Relaxed structures: amorphous SiO2/HfO2 with an oxide layer of 50% Cs and 50% Zr

Each slab has the added oxide between SiO2 below and HfO2 above. Learned potentials melted, quenched and relaxed it. DFT then relaxed only its middle, for up to 12 steps.

A slab (Cs4Hf24O106Si24Zr4), relaxed in r2SCAN:
162
Lattice="10.5 0 0 0 10.5 0 0 0 30" pbc="T T F"
O 6.786 10.088 5.291
O 1.712 0.873 5.42
O 9.535 0.22 5.496
O 4.285 0.281 5.484
O 4.627 8.132 5.551
O 3.583 2.873 5.843
O 4.343 5.45 5.798
O 7.779 2.079 5.851
O 2.183 6.984 5.866
Si 5.308 9.598 5.902
Si 8.001 0.454 6.029
Si 3.167 1.306 6.052
Si 0.483 0.132 6.231
O 9.868 6.897 6.175
Si 3.774 6.914 6.262
O 8.024 4.979 6.442
O 0.832 9.074 6.505
Si 4.42 4.039 6.626
Si 0.841 7.464 6.654
Si 7.532 3.424 6.774
O 5.934 3.531 6.833
Si 8.569 6.41 7.065
O 7.524 7.674 7.307
O 5.565 9.463 7.499
O 7.997 10.326 7.558
O 0.487 0.898 7.678
O 3.092 1.121 7.657
O 3.866 6.94 7.907
O 8.294 2.97 8.126
O 3.903 4.361 8.14
Si 7.041 9.083 8.06
O 1.005 6.893 8.178
Si 1.804 0.98 8.623
O 9.058 6.115 8.575
Si 3.947 5.738 9.013
Si 10.375 6.692 9.322
O 1.547 2.272 9.595
O 6.907 8.717 9.605
O 2.146 10.274 9.64
Si 7.983 2.911 9.73
O 9.952 8.196 9.832
O 2.678 5.881 9.945
O 5.244 5.802 9.985
O 4.26 8.861 10.09
O 6.513 2.414 10.214
O 8.928 1.721 10.367
O 8.24 4.294 10.591
O 0.409 5.98 10.662
Si 5.757 8.881 10.729
Si 2.91 9.42 10.77
Si 1.707 2.593 11.171
O 1.762 8.336 11.238
Si 0.144 8.666 11.197
O 10.482 10.242 11.302
Si 1.99 5.697 11.429
O 6.211 10.159 11.541
O 1.878 4.094 11.616
Si 5.136 6.132 11.58
Si 9.689 1.085 11.66
O 3.038 1.913 11.745
O 5.728 7.647 11.79
Zr 6.761 1.527 12.002
O 0.385 2.116 12.036
Si 7.788 4.584 12.144
O 3.635 6.007 12.193
O 3.409 10.017 12.205
O 6.307 5.279 12.322
O 9.951 7.993 12.515
O 8.557 0.74 12.746
O 8.938 5.537 12.836
O 7.595 3.21 12.945
Si 3.584 0.986 12.966
O 1.228 6.101 12.953
O 5.146 1.451 13.17
Si 10.182 6.522 13.202
Cs 7.372 8.703 13.902
O 2.837 1.019 14.348
Cs 2.584 8.447 14.544
Cs 1.176 3.314 14.576
O 10.039 6.79 14.824
Cs 5.352 3.273 15.341
O 9.536 1.921 16.405
O 8.67 8.839 16.573
Zr 9.889 7.202 16.767
O 10.464 5.068 17.149
O 0.927 8.328 17.089
Hf 8.736 0.22 17.199
O 7.03 1.253 17.218
O 7.412 4.828 17.155
Zr 9.03 3.632 17.264
O 10.234 0.198 18.649
O 5.327 3.273 18.814
O 10.421 3.188 18.882
O 2.415 3.264 18.919
O 2.45 6.708 18.923
O 5.29 6.815 18.855
O 10.439 6.828 18.905
O 7.816 6.933 18.925
O 5.261 10.182 18.933
O 7.9 3.17 18.99
Zr 6.518 5.074 19.031
O 7.793 10.122 18.994
O 2.342 10.314 19.001
Hf 6.395 1.51 19.131
Hf 1.123 5.028 19.146
Hf 1.292 8.46 19.1
Hf 1.214 1.555 19.34
Hf 6.399 8.493 19.378
Hf 3.876 3.304 20.393
Hf 3.846 6.719 20.434
Hf 3.834 10.252 20.448
Hf 9.088 6.832 20.463
O 10.271 8.661 20.51
Hf 9.124 10.329 20.508
O 4.91 1.523 20.619
Hf 9.131 3.259 20.559
O 4.975 5.014 20.605
O 10.243 5.03 20.622
O 10.3 1.531 20.827
O 7.718 5.048 20.822
O 4.986 8.479 20.792
O 2.446 1.535 20.934
O 7.691 1.496 20.875
O 2.428 5.012 20.871
O 2.484 8.484 20.864
O 7.722 8.521 20.968
O 3.597 3.275 22.586
O 8.848 3.271 22.582
O 3.597 6.773 22.584
O 8.846 6.769 22.582
O 3.597 10.272 22.585
O 8.846 10.269 22.583
O 1.069 3.271 22.781
O 6.319 3.27 22.779
O 1.069 6.772 22.779
O 6.318 6.77 22.778
O 1.069 10.272 22.78
O 6.318 10.27 22.778
Hf 2.181 1.522 23.069
Hf 7.431 1.52 23.064
Hf 2.182 5.023 23.069
Hf 7.432 5.02 23.065
Hf 2.183 8.522 23.067
Hf 7.431 8.521 23.065
Hf 4.846 3.27 24.17
Hf 10.094 3.27 24.168
Hf 4.845 6.77 24.168
Hf 10.094 6.769 24.168
Hf 4.845 10.27 24.169
Hf 10.095 10.269 24.169
O 3.548 1.523 24.543
O 8.797 1.523 24.54
O 3.548 5.027 24.544
O 8.798 5.022 24.541
O 3.548 8.523 24.544
O 8.797 8.521 24.54
O 0.74 1.52 24.592
O 5.99 1.52 24.591
O 0.738 5.021 24.59
O 5.99 5.019 24.59
O 0.74 8.521 24.592
O 5.991 8.52 24.588

A slab (Cs4Hf24O106Si24Zr4), relaxed in r2SCAN:
162
Lattice="10.5 0 0 0 10.5 0 0 0 30" pbc="T T F"
O 10.209 9.089 5.407
O 7.659 10.104 5.398
O 9.969 1.146 5.495
O 5.818 1.536 5.512
O 5.078 9.391 5.472
O 4.571 6.675 5.588
O 2.568 8.235 5.608
O 1.618 2.688 5.758
Si 9.177 10.267 5.928
Si 6.171 0 5.973
O 4.926 4.071 5.959
O 2.42 5.132 5.999
O 7.561 3.459 6.147
Si 4.148 8.184 6.062
Si 1.2 8.951 6.122
O 1.77 10.483 6.133
Si 0.911 1.338 6.264
Si 6.017 2.934 6.351
Si 4.015 5.354 6.377
Si 1.333 4.062 6.592
O 10.188 4.301 6.599
Si 8.727 3.839 7.236
O 0.701 8.116 7.426
O 6.209 0.022 7.603
O 9.097 10.41 7.568
O 4.386 8.223 7.684
O 0.667 1.459 7.863
O 5.759 2.565 7.922
O 4.184 5.686 7.985
O 1.819 3.884 8.114
O 8.077 5.046 8.097
O 8.884 2.545 8.21
Si 9.695 1.157 8.454
Si 5.887 1.155 8.713
Si 4.749 7.035 8.745
O 1.637 6.307 9.04
O 6.361 6.863 8.955
Si 0.97 7.788 8.96
O 4.433 0.892 9.366
Si 7.351 5.648 9.427
Si 1.87 4.757 9.45
O 1.842 9.038 9.594
O 6.987 1.099 9.915
O 9.778 0.901 10.03
O 6.42 4.546 10.225
O 4.131 7.453 10.172
O 3.225 4.392 10.274
O 10.434 7.863 10.25
O 1.934 1.142 10.43
O 0.644 4.209 10.359
O 8.501 6.011 10.504
Si 3.516 0.802 10.696
Si 0.489 0.992 11.122
Si 1.094 8.735 11.063
Si 7.392 1.343 11.427
O 3.793 9.895 11.404
O 3.917 2.097 11.626
Si 3.833 8.207 11.64
Si 3.496 3.674 11.708
Si 6.352 4.271 11.824
O 0.469 10.026 11.845
Si 0.562 3.83 11.932
O 2.172 7.934 11.93
O 6.92 2.716 12.029
O 0.122 2.25 12.07
Si 8.754 5.91 12.132
O 8.081 0.295 12.297
O 4.829 4.33 12.376
O 2.096 3.905 12.541
O 9.955 4.826 12.528
O 7.356 5.197 12.663
O 9.061 7.307 12.781
O 4.681 7.762 12.844
Zr 8.901 9.215 13.574
Cs 1.951 6.379 14.715
O 10.324 9.502 14.736
O 7.712 9.224 15.001
Cs 3.076 9.925 15.358
Cs 6.659 2.294 15.971
Cs 5.662 6.665 16.004
O 0.266 3.816 16.336
O 10.164 7.222 16.311
Zr 9.134 9.039 16.649
O 8.967 0.692 16.938
O 2.948 7.671 16.945
O 1.663 0.989 17.166
O 8.14 4.481 17.176
Zr 9.909 5.49 17.205
Zr 0.036 2.055 17.258
O 7.742 7.845 17.274
O 0.965 5.563 18.691
O 3.837 9.698 18.728
Hf 2.734 7.899 18.815
O 9.141 9.388 18.811
O 6.587 2.436 18.897
O 9.122 2.463 18.854
O 3.701 2.555 18.852
O 1.316 9.441 18.945
O 1.135 2.611 18.991
O 3.612 5.879 18.956
O 6.474 5.971 19.031
O 9.01 6.047 18.994
O 6.611 9.583 19.027
Hf 2.536 0.744 19.134
Hf 7.752 4.249 19.213
Hf 7.886 0.712 19.253
Hf 7.75 7.745 19.307
Hf 2.579 4.215 19.374
Hf 5.168 2.485 20.443
O 4.081 7.828 20.447
Hf 5.152 9.566 20.431
Hf 5.077 6.01 20.476
Hf 10.447 6.01 20.501
Hf 10.498 9.387 20.455
Hf 10.361 2.498 20.558
O 9.298 0.674 20.662
O 4.033 0.784 20.669
O 9.245 4.225 20.668
O 9.266 7.75 20.748
O 4.009 4.202 20.804
O 1.309 7.613 20.809
O 1.325 0.753 20.856
O 6.6 0.804 20.913
O 6.52 4.185 20.902
O 6.51 7.753 20.95
O 1.3 4.259 20.97
O 0.159 2.478 22.587
O 5.409 2.481 22.592
O 0.164 5.981 22.59
O 5.412 5.979 22.591
O 0.162 9.483 22.59
O 5.412 9.482 22.592
O 2.687 2.481 22.79
O 7.938 2.479 22.787
O 2.691 5.979 22.788
O 7.94 5.98 22.785
O 2.69 9.481 22.788
O 7.939 9.48 22.794
Hf 1.576 0.729 23.073
Hf 6.827 0.73 23.077
Hf 1.577 4.23 23.074
Hf 6.826 4.23 23.074
Hf 1.579 7.73 23.074
Hf 6.828 7.729 23.076
Hf 4.162 2.479 24.179
Hf 9.414 2.478 24.175
Hf 4.164 5.978 24.178
Hf 9.413 5.979 24.175
Hf 4.164 9.48 24.177
Hf 9.416 9.479 24.178
O 0.212 0.731 24.547
O 5.46 0.731 24.549
O 0.209 4.229 24.545
O 5.46 4.229 24.548
O 0.211 7.731 24.546
O 5.461 7.728 24.548
O 3.019 0.73 24.6
O 8.27 0.732 24.603
O 3.017 4.23 24.603
O 8.268 4.23 24.598
O 3.02 7.731 24.6
O 8.27 7.727 24.602

A slab (Cs4Hf24O106Si24Zr4), relaxed in r2SCAN:
162
Lattice="10.5 0 0 0 10.5 0 0 0 30" pbc="T T F"
O 7.376 3.233 5.118
O 6.539 0.26 5.527
Si 7.037 1.801 5.904
O 9.09 5.178 6.019
O 6.461 5.6 6.072
Si 7.638 4.477 6.159
O 8.537 1.467 6.431
O 4.227 7.091 6.532
O 10.352 9.984 6.488
O 5.668 2.308 6.643
O 6.605 8.215 6.591
O 0.634 2.072 6.712
O 10.481 7.232 6.747
Si 6.073 9.755 6.743
Si 5.798 6.813 6.902
O 4.453 9.65 6.88
Si 9.944 0.983 7.018
O 2.06 8.692 7.013
O 3.15 3.108 7.108
O 0.946 4.693 7.12
Si 10.15 5.696 7.144
Si 3.575 8.362 7.35
Si 0.469 8.68 7.264
Si 1.544 3.213 7.449
O 7.687 3.846 7.657
Si 4.573 2.698 7.769
O 6.627 10.364 8.159
O 5.784 6.479 8.509
O 9.738 0.863 8.618
O 9.519 5.755 8.637
O 4.537 1.378 8.725
O 5.279 3.87 8.684
O 0.088 8.867 8.846
O 3.736 7.984 8.939
O 1.504 2.949 9.037
Si 6.876 3.673 9.042
Si 5.978 0.838 9.29
O 6.975 2.133 9.547
Si 10.332 10.275 9.661
Si 4.752 6.938 9.752
Si 8.649 5.87 9.962
O 1.249 0.452 10.09
O 7.565 4.688 10.109
Si 1.671 2.014 10.339
O 3.991 5.634 10.336
O 5.801 0.054 10.639
O 3.192 1.866 10.842
O 5.435 7.724 10.99
O 9.454 10.104 10.997
O 8.941 6.876 11.052
O 0.783 2.688 11.536
Si 3.911 5.328 11.998
Si 6.076 0.184 12.227
Cs 2.466 8.934 12.207
Si 3.687 2.163 12.36
O 4.038 3.714 12.38
Si 9.035 0.055 12.52
O 7.588 0.815 12.461
O 5.379 5.834 12.514
O 2.618 6.002 12.559
Si 5.697 7.505 12.72
O 5.001 1.302 12.765
O 5.884 9.254 12.827
Si 0.864 2.175 13.107
O 10.236 0.973 13.156
O 2.419 1.631 13.272
Cs 0.022 6.194 13.369
O 7.184 7.251 13.46
O 8.876 9.289 13.476
Cs 6.953 3.834 13.694
O 4.452 7.641 13.862
O 0.642 3.26 14.24
Si 7.901 8.34 14.434
Si 3.894 6.808 15.135
O 4.073 5.2 15.325
O 6.872 9.136 15.366
O 9.021 7.769 15.464
O 2.427 7.337 15.649
O 6.998 5.482 16.242
Zr 0.494 3.835 16.278
O 9.91 5.405 16.259
O 9.347 2.824 16.408
O 4.806 7.314 16.439
Cs 9.545 0.11 16.789
O 6.226 3.138 16.889
Zr 5.156 4.961 17.112
Hf 5.987 8.898 17.128
Hf 8.031 4.12 17.2
O 5.973 0.305 17.296
Zr 9.3 7.114 17.335
Hf 2.729 7.622 17.683
O 0.631 7.559 17.971
O 4.057 9.06 18.144
O 1.014 3.738 18.158
O 3.481 5.89 18.183
O 7.697 8.531 18.167
O 8.718 5.586 18.458
Zr 5.961 1.809 18.572
O 6.082 5.819 18.716
O 4.547 3.561 18.842
O 7.565 3.394 19.045
O 0.681 9.742 19.154
O 7.706 0.752 19.438
O 4.289 0.925 19.506
O 2.729 7.7 19.939
Hf 4.395 6.046 20.046
Hf 0.804 3.979 20.138
O 0.649 5.97 20.074
O 10.005 2.237 20.193
Hf 7.686 5.83 20.161
O 5.431 7.744 20.171
Hf 0.64 7.867 20.227
Hf 4.164 9.438 20.204
Hf 7.736 9.36 20.245
O 8.872 7.54 20.289
O 2.041 2.232 20.391
Hf 0.747 0.653 20.48
Hf 3.999 2.754 20.572
Hf 8.018 2.489 20.717
O 6.006 2.282 20.767
O 9.116 4.546 20.944
O 2.812 4.658 20.873
O 6.001 9.986 21.018
O 5.946 5.077 21.054
O 2.429 10.101 21.073
O 9.465 10.107 21.056
O 0.709 3.438 22.615
O 4.203 3.439 22.614
O 7.706 3.444 22.609
O 0.704 8.69 22.612
O 4.212 8.691 22.61
O 7.702 8.692 22.612
O 0.705 0.714 22.812
O 4.208 0.715 22.805
O 7.706 0.72 22.796
O 0.708 5.964 22.807
O 4.206 5.966 22.803
O 7.705 5.967 22.805
Hf 2.457 4.849 23.099
Hf 5.955 4.851 23.095
Hf 9.456 4.853 23.095
Hf 2.455 10.102 23.095
Hf 5.958 10.099 23.094
Hf 9.453 10.102 23.096
Hf 0.706 2.187 24.199
Hf 4.208 2.184 24.197
Hf 7.706 2.186 24.191
Hf 0.706 7.436 24.195
Hf 4.207 7.436 24.195
Hf 7.705 7.436 24.196
O 2.458 1.036 24.622
O 5.96 1.035 24.619
O 9.451 1.038 24.622
O 2.455 3.477 24.573
O 5.954 3.476 24.565
O 9.454 3.479 24.566
O 2.458 6.288 24.623
O 5.955 6.285 24.622
O 9.456 6.287 24.621
O 2.456 8.729 24.564
O 5.955 8.728 24.57
O 9.451 8.729 24.567

A slab (Cs4Hf24O106Si24Zr4), relaxed in r2SCAN:
162
Lattice="10.5 0 0 0 10.5 0 0 0 30" pbc="T T F"
O 6.931 1.698 5.377
O 6.355 4.455 5.606
O 7.755 9.486 5.601
O 8.863 3.273 5.726
O 6.727 7.056 5.876
Si 7.271 3.165 6.021
O 9.401 7.14 5.964
Si 6.895 0.259 6.178
O 0.881 2.665 6.214
O 5.298 10.439 6.181
O 4.234 6.1 6.291
Si 8.002 7.991 6.263
Si 5.842 5.8 6.422
O 1.516 6.285 6.43
O 3.029 1.208 6.799
O 3.01 3.944 6.821
Si 10.006 3.238 6.863
Si 2.876 5.554 7.015
Si 10.464 6.344 6.97
Si 2.219 2.569 7.133
O 10.113 4.796 7.309
Si 4.367 0.51 7.384
O 7.133 3.147 7.634
O 7.339 0.576 7.737
O 8.03 8.326 7.847
O 6.109 5.636 8.009
O 9.803 2.257 8.181
O 5.075 1.674 8.287
O 4.183 9.731 8.346
O 10.271 7.116 8.394
Si 6.678 1.872 8.504
O 2.779 5.827 8.614
O 1.797 2.549 8.713
Si 8.895 7.682 9.052
O 5.815 8.05 9.315
Si 0.37 2.23 9.366
Si 6.393 6.52 9.353
O 8.002 6.462 9.603
Si 4.44 8.835 9.686
O 6.954 2.066 10.093
O 3.34 7.731 10.125
O 0.369 0.847 10.191
Si 2.856 6.171 10.17
O 10.434 3.424 10.346
O 9.119 8.681 10.295
O 5.792 5.924 10.66
O 1.3 6.201 10.675
O 4.428 9.792 11.018
O 3.601 5.151 11.156
Si 6.794 2.626 11.634
Si 0.558 0.578 11.78
Si 9.898 3.317 11.849
O 5.517 3.595 11.854
Si 9.252 8.619 11.907
O 2.048 0.068 12.043
O 8.293 3.255 11.981
Si 5.179 5.243 11.992
Si 0.741 6.09 12.152
O 10.021 7.179 12.296
O 10.062 9.939 12.286
Si 3.513 9.933 12.368
O 0.158 2.012 12.524
O 10.407 4.722 12.488
O 6.613 1.449 12.729
O 6.677 5.482 12.923
O 8.007 8.351 12.876
O 3.345 8.528 13.167
O 4.13 0.639 13.266
O 4.396 6.044 13.264
O 1.801 6.354 13.304
Zr 8.323 6.206 13.512
Si 3.221 7.021 13.814
Si 5.627 0.844 13.89
O 6.152 9.91 14.303
Cs 2.639 3.184 14.456
O 9.191 5.026 14.762
Zr 7.858 9.158 15.036
O 9.402 10.132 15.008
O 5.54 1.749 15.242
O 8.052 7.147 15.341
O 3.151 6.928 15.408
Cs 8.771 2.328 15.54
Cs 5.729 5.238 15.895
O 0.439 7.148 16.474
Hf 9.333 5.949 16.583
O 0.455 4.592 16.917
O 7.172 9.718 16.923
Zr 2.057 6.17 17.03
Cs 0.952 9.957 17.017
Zr 5.632 0.751 17.109
O 3.351 4.559 17.065
O 4.137 9.936 17.199
O 8.094 4.574 17.334
O 6.857 1.922 18.328
O 8.736 7.229 18.336
O 4.505 1.948 18.361
O 2.625 7.597 18.468
O 9.414 2.304 18.632
O 2.058 2.454 18.674
Hf 0.431 3.63 18.709
O 5.665 7.515 18.69
Hf 7.43 8.761 18.742
Hf 3.736 3.824 18.877
O 5.705 4.449 18.92
Hf 4.163 8.957 18.938
Hf 7.663 3.728 19.054
O 1.805 5.151 19.086
O 5.898 10.124 19.215
O 9.602 4.798 19.59
O 8.557 10.037 19.628
O 0.636 0.118 20.002
Hf 5.598 1.42 20.093
O 3.645 10.472 20.15
Hf 9.428 1.118 20.282
Hf 2.165 1.27 20.333
Hf 5.691 6.192 20.278
Hf 2.306 6.649 20.316
Hf 9.083 6.552 20.296
O 3.878 5.286 20.407
O 7.43 5.235 20.527
O 7.439 2.324 20.743
O 0.429 7.395 20.703
O 7.406 7.779 20.694
O 0.491 2.63 20.786
O 3.962 2.575 20.752
O 3.974 7.805 20.76
O 2.196 1.332 22.409
O 5.699 1.333 22.408
O 9.194 1.327 22.406
O 2.191 6.581 22.407
O 5.697 6.583 22.404
O 9.2 6.576 22.404
O 2.197 3.857 22.597
O 5.696 3.859 22.595
O 9.196 3.852 22.601
O 2.196 9.107 22.598
O 5.696 9.109 22.596
O 9.198 9.104 22.597
Hf 0.447 2.739 22.889
Hf 3.946 2.742 22.89
Hf 7.445 2.739 22.891
Hf 0.446 7.987 22.89
Hf 3.945 7.993 22.887
Hf 7.445 7.991 22.885
Hf 2.197 0.074 23.99
Hf 5.697 0.075 23.989
Hf 9.196 0.073 23.989
Hf 2.196 5.325 23.988
Hf 5.696 5.326 23.986
Hf 9.196 5.324 23.989
O 0.444 1.364 24.361
O 3.946 1.367 24.36
O 7.447 1.366 24.365
O 0.448 4.174 24.415
O 3.947 4.176 24.415
O 7.443 4.176 24.415
O 0.443 6.615 24.365
O 3.944 6.617 24.356
O 7.446 6.618 24.357
O 0.447 9.423 24.417
O 3.947 9.425 24.416
O 7.445 9.425 24.412

A slab (Cs4Hf24O106Si24Zr4), relaxed in r2SCAN:
162
Lattice="10.5 0 0 0 10.5 0 0 0 30" pbc="T T F"
O 0.493 5.216 5.257
O 2.573 7.153 5.445
O 10.473 7.84 5.7
O 10.097 2.412 5.861
Si 1.056 6.641 5.883
O 5.292 7.533 5.965
O 3.752 9.564 5.997
O 7.954 8.522 6.11
Si 0.107 3.94 6.249
O 7.368 5.939 6.325
Si 3.743 7.962 6.297
O 5.491 1.182 6.464
Si 6.806 7.455 6.58
O 10.063 10.273 6.587
O 2.925 1.389 6.736
Si 9.496 8.738 6.652
Si 4.159 0.345 6.889
O 8.011 1.134 6.997
Si 9.605 1.288 6.969
O 1.523 3.655 6.953
O 6.892 3.44 7.117
O 9.396 4.462 7.187
Si 6.64 1.864 7.395
Si 7.82 4.749 7.35
O 1.114 6.364 7.475
Si 2.595 2.684 7.627
O 3.906 3.559 7.946
O 3.295 7.754 7.862
O 6.683 7.696 8.192
O 9.544 8.254 8.214
O 5.128 5.672 8.414
O 4.412 10.347 8.426
O 10.08 1.79 8.463
Si 2.109 6.927 8.607
O 7.615 5.301 8.869
O 6.284 1.548 8.96
O 2.072 2.208 9.063
Si 4.027 4.717 9.067
Si 6.416 6.373 9.077
O 2.685 5.584 9.254
Si 5.629 0.15 9.518
O 6.87 9.588 9.646
Si 0.588 2.2 9.678
O 1.101 7.611 9.697
Si 10.096 8.262 9.723
O 0.071 3.538 10.445
O 10.305 9.696 10.387
O 4.392 4.285 10.579
O 6.338 7.029 10.557
O 8.775 7.77 10.575
Si 7.266 8.396 10.704
O 5.092 0.227 11.033
O 0.853 1.3 10.965
Si 0.662 10.355 11.587
Cs 7.162 3.917 11.932
Si 0.591 3.814 11.992
O 2.177 3.975 12.039
Si 3.642 4.757 12.038
O 3.273 6.346 11.954
O 2.002 9.687 12.038
O 6.997 9.116 12.137
O 10.232 5.102 12.424
Si 5.596 10.035 12.448
O 10.114 0.08 12.886
O 0.502 7.614 12.896
Zr 2.724 7.981 12.927
O 4.513 9.027 13.017
O 0.224 2.675 13.116
O 4.546 4.323 13.24
O 5.988 0.755 13.428
Si 10.272 6.284 13.538
O 8.362 1.865 13.801
O 8.74 6.84 13.755
Si 9.928 1.48 13.854
Zr 9.196 8.789 13.92
Si 7.164 0.996 14.591
O 7.84 10 14.686
O 2.793 7.655 14.818
O 0.455 5.844 14.92
O 10.498 1.104 15.302
Cs 2.358 3.26 15.285
O 10.431 8.689 15.334
O 6.649 1.697 15.886
Cs 5.786 4.62 15.909
Zr 1.466 7.136 16.227
Cs 5.016 9.347 16.17
O 2.557 5.621 16.834
Zr 10.44 10.226 16.899
O 1.768 9.081 17.009
O 8.802 9.207 17.202
O 9.391 0.903 18.312
O 1.156 7.091 18.523
O 3.785 0.269 18.619
O 3.808 3.589 18.564
O 6.49 7.163 18.626
O 3.695 7.343 18.646
O 6.741 0.184 18.741
O 1.242 0.334 18.663
O 1.327 3.641 18.72
O 6.548 3.764 18.666
O 9.024 3.807 18.652
O 8.99 7.032 18.721
Hf 2.586 5.41 18.843
Hf 7.81 8.795 18.852
Hf 7.833 2.054 18.956
Hf 2.562 9.026 18.98
Hf 2.645 1.984 19.133
Hf 7.856 5.431 19.184
O 9.323 9.111 20.145
Hf 5.252 0.203 20.176
Hf 10.36 0.379 20.188
Hf 5.165 3.715 20.165
Hf 10.425 3.747 20.183
Hf 10.438 7.189 20.157
Hf 5.117 7.263 20.166
O 4.061 5.458 20.293
O 4.058 9.038 20.445
O 4.042 1.962 20.538
O 9.191 2.025 20.521
O 6.553 1.997 20.601
O 9.281 5.445 20.602
O 1.304 5.5 20.581
O 1.303 8.93 20.579
O 6.557 8.923 20.63
O 1.291 1.965 20.674
O 6.534 5.471 20.684
O 0.152 0.226 22.307
O 5.401 0.229 22.311
O 0.153 3.727 22.303
O 5.402 3.732 22.314
O 0.15 7.226 22.304
O 5.401 7.229 22.314
O 2.681 0.225 22.511
O 7.931 0.225 22.498
O 2.683 3.724 22.508
O 7.932 3.725 22.499
O 2.682 7.227 22.509
O 7.928 7.223 22.506
Hf 1.569 1.975 22.793
Hf 6.816 1.974 22.789
Hf 1.569 5.475 22.789
Hf 6.814 5.473 22.797
Hf 1.568 8.974 22.792
Hf 6.816 8.975 22.791
Hf 4.155 0.225 23.899
Hf 9.402 0.223 23.89
Hf 4.154 3.725 23.9
Hf 9.404 3.722 23.889
Hf 4.154 7.225 23.901
Hf 9.405 7.221 23.89
O 0.2 1.978 24.264
O 3.009 1.975 24.325
O 5.452 1.978 24.266
O 8.258 1.973 24.312
O 0.2 5.472 24.261
O 3.008 5.476 24.32
O 5.451 5.476 24.276
O 8.259 5.471 24.318
O 0.201 8.971 24.264
O 3.01 8.976 24.324
O 5.453 8.978 24.27
O 8.26 8.976 24.313

A slab (Cs4Hf24O106Si24Zr4), relaxed in r2SCAN:
162
Lattice="10.5 0 0 0 10.5 0 0 0 30" pbc="T T F"
O 1.396 0.926 5.302
O 4.021 1.155 5.343
O 2.792 8.955 5.348
O 6.609 2.054 5.497
O 0.823 3.657 5.607
O 9.337 1.757 5.749
Si 2.76 0.124 5.762
O 4.261 6.503 5.799
O 4.731 3.863 5.872
Si 0.438 2.083 5.992
Si 5.057 2.26 6.029
O 1.676 6.366 6.196
Si 2.963 7.455 6.179
O 9.622 5.495 6.408
Si 7.914 2.068 6.502
Si 0.707 5.04 6.545
Si 5.08 5.308 6.597
O 6.716 5.609 6.609
O 8.079 3.522 7.206
Si 8.201 5.135 7.178
O 2.84 0.066 7.381
O 0.707 1.94 7.574
O 5.08 1.998 7.642
O 7.493 1.018 7.693
O 3.342 8.028 7.656
O 5.368 9.921 7.956
O 1.086 4.467 8.058
O 4.499 5.243 8.126
Si 3.788 9.513 8.149
Si 6.01 0.874 8.371
O 8.447 5.785 8.635
Si 0.792 3.009 8.777
O 9.824 2.965 9.496
O 9.741 8.871 9.455
Si 4.738 5.837 9.577
O 6.164 6.639 9.642
O 3.403 6.653 9.843
O 3.474 9.525 9.757
O 1.899 2.946 9.945
O 6.098 1.223 9.957
Si 7.619 6.003 10.027
O 0.832 6.782 10.291
Si 10.052 7.674 10.538
O 4.731 4.708 10.721
O 10.136 0.728 10.837
Si 9.384 9.819 10.771
O 8.712 6.832 10.864
Si 9.675 2.288 10.96
Si 2.283 6.563 10.978
O 7.795 9.752 10.99
O 7.258 4.822 11.098
Si 3.709 9.128 11.323
Si 6.626 1.618 11.457
O 8.162 2.189 11.47
Si 1.777 3.479 11.503
O 5.279 8.814 11.579
O 2.116 5.087 11.662
Si 5.838 4.417 11.849
O 2.727 7.879 11.846
O 10.15 8.743 11.798
O 0.205 3.132 11.905
O 5.811 2.847 12.096
Si 6.697 9.387 12.232
O 3.236 10.385 12.223
O 2.855 2.584 12.282
O 6.364 0.474 12.561
Si 2.974 1.169 13.146
O 5.629 5.185 13.243
O 7.305 8.573 13.405
Cs 8.627 5.886 13.787
O 1.633 1.188 14.059
O 4.057 1.501 14.305
O 1.408 4.232 14.32
O 3.772 6.667 14.539
Si 4.935 5.546 14.727
Cs 9.873 9.807 14.673
Zr 2.551 2.817 15.141
Zr 1.937 5.916 15.133
O 4.098 4.256 15.296
O 0.307 7.01 15.32
O 6.16 6.028 15.682
Cs 3.583 9.304 15.714
Cs 6.365 1.688 16.045
O 1.963 2.651 16.936
O 1.663 5.459 16.984
O 8.75 8.318 17.134
Zr 7.053 7.045 17.242
O 8.736 5.616 17.45
Hf 10.477 6.913 17.369
O 5.812 8.571 17.389
O 1.272 8.442 17.499
Hf 1.925 3.841 18.538
O 3.841 2.72 18.722
O 10.397 2.921 18.689
O 7.11 0.249 18.8
O 7.074 3.137 18.821
O 6.401 5.767 18.752
O 3.581 0.007 18.922
O 0.079 0.096 18.889
Hf 8.809 9.52 18.945
Zr 8.915 4.163 19.03
O 3.519 5.191 19.011
O 0.307 5.401 18.96
O 3.592 8.046 18.958
Hf 1.886 9.262 19.203
Hf 5.24 4.017 19.311
Hf 5.285 9.197 19.266
O 10.025 7.93 19.393
O 7.346 8.166 19.46
O 1.842 2.594 20.274
Hf 3.584 1.434 20.384
Hf 0.089 1.505 20.367
Hf 7.111 1.5 20.43
Hf 3.49 6.627 20.443
O 8.834 2.62 20.638
Hf 0.245 6.523 20.602
Hf 6.846 6.612 20.56
O 5.351 2.584 20.742
O 1.8 7.846 20.657
O 8.743 5.525 20.756
O 5.227 7.798 20.784
O 8.78 0.001 20.862
O 1.805 0.124 20.912
O 5.368 0.066 20.882
O 1.854 5.337 21.032
O 5.29 5.251 20.979
O 0.052 1.221 22.603
O 3.562 1.221 22.605
O 7.051 1.222 22.606
O 0.056 6.473 22.603
O 3.56 6.47 22.604
O 7.054 6.472 22.604
O 0.056 3.942 22.792
O 3.558 3.94 22.794
O 7.06 3.942 22.796
O 0.052 9.193 22.806
O 3.555 9.192 22.803
O 7.05 9.191 22.805
Hf 1.808 5.056 23.081
Hf 5.308 5.058 23.081
Hf 8.807 5.056 23.082
Hf 1.803 10.303 23.087
Hf 5.303 10.308 23.092
Hf 8.8 10.305 23.089
Hf 0.054 2.469 24.186
Hf 3.556 2.469 24.188
Hf 7.056 2.47 24.19
Hf 0.052 7.715 24.192
Hf 3.554 7.716 24.192
Hf 7.05 7.716 24.193
O 1.804 1.17 24.559
O 5.304 1.173 24.569
O 8.801 1.17 24.562
O 1.805 3.611 24.605
O 5.306 3.616 24.607
O 8.809 3.614 24.612
O 1.803 6.416 24.559
O 5.305 6.418 24.563
O 8.804 6.418 24.561
O 1.804 8.859 24.615
O 5.301 8.863 24.621
O 8.8 8.86 24.617
